Relaxed crystal structures

PbThF8 (P-4), relaxed in r2SCAN+rVV10:
{"group": "P-4", "cell": {"a": 4.924, "c": 5.166}, "sites": [["Pb", "1a", 0, 0, 0], ["Th", "1d", 0.5, 0.5, 0.5], ["F", "4h", 0.154, 0.2478, 0.3222], ["F", "4h", 0.2281, 0.331, 0.8412]]}

PbThF8 (P21212), relaxed in r2SCAN+rVV10:
{"group": "P2_12_12", "cell": {"a": 4.918, "b": 4.928, "c": 10.334}, "sites": [["Pb", "2a", 0, 0, 0.884], ["Th", "2a", 0, 0, 0.3651], ["F", "4c", 0.1693, 0.2474, 0.0434], ["F", "4c", 0.249, 0.8525, 0.7207], ["F", "4c", 0.2199, 0.3296, 0.8023], ["F", "4c", 0.1502, 0.2668, 0.5389]]}

PbThF8 (P-1), relaxed in r2SCAN+rVV10:
{"group": "P-1", "cell": {"a": 5.837, "b": 6.042, "c": 8.316, "alpha": 90.62, "beta": 110.5, "gamma": 89.57}, "sites": [["Th", "2i", 0.2286, 0.1874, 0.1785], ["Pb", "2i", 0.8046, 0.687, 0.3311], ["F", "2i", 0.9928, 0.4983, 0.1955], ["F", "2i", 0.4885, 0.4946, 0.2154], ["F", "2i", 0.3385, 0.3018, 0.4657], ["F", "2i", 0.1512, 0.8425, 0.0306], ["F", "2i", 1.0363, 0.9571, 0.316], ["F", "2i", 0.5707, 0.9783, 0.3018], ["F", "2i", 0.6654, 0.7828, 0.0599], ["F", "2i", 0.8703, 0.336, 0.4508]]}

PbThF8 (I-4), relaxed in r2SCAN+rVV10:
{"group": "I-4", "cell": {"a": 5.234, "c": 10.721}, "sites": [["Th", "2a", 0, 0, 0], ["Pb", "2c", 0, 0.5, 0.25], ["F", "8g", 0.2025, 0.3492, 0.0837], ["F", "8g", 0.7972, 0.1792, 0.1791]]}

PbThF8 (Pc), relaxed in r2SCAN+rVV10:
{"group": "Pc", "cell": {"a": 5.846, "b": 6.022, "c": 8.314, "beta": 110.83}, "sites": [["Th", "2a", 0.212, 0.9428, 0.174], ["Pb", "2a", 0.7893, 0.5589, 0.8297], ["F", "2a", 0.9748, 0.2397, 0.1998], ["F", "2a", 0.0151, 0.2712, 0.8234], ["F", "2a", 0.4639, 0.2641, 0.2083], ["F", "2a", 0.5453, 0.2823, 0.7925], ["F", "2a", 0.367, 0.0393, 0.4609], ["F", "2a", 0.6767, 0.4564, 0.5511], ["F", "2a", 0.1321, 0.5881, 0.0343], ["F", "2a", 0.847, 0.9034, 0.9501]]}

PbThF8 (P-1), relaxed in r2SCAN:
{"group": "P-1", "cell": {"a": 5.918, "b": 6.02, "c": 8.432, "alpha": 90.69, "beta": 108.78, "gamma": 89.75}, "sites": [["Th", "2i", 0.2294, 0.1786, 0.1779], ["Pb", "2i", 0.8058, 0.6785, 0.3322], ["F", "2i", 1.0062, 0.4875, 0.2075], ["F", "2i", 0.4979, 0.4833, 0.2285], ["F", "2i", 0.3294, 0.2809, 0.4642], ["F", "2i", 0.1466, 0.8426, 0.0223], ["F", "2i", 0.0242, 0.9523, 0.308], ["F", "2i", 0.5616, 0.9662, 0.2856], ["F", "2i", 0.6813, 0.7562, 0.0607], ["F", "2i", 0.8707, 0.336, 0.4603]]}
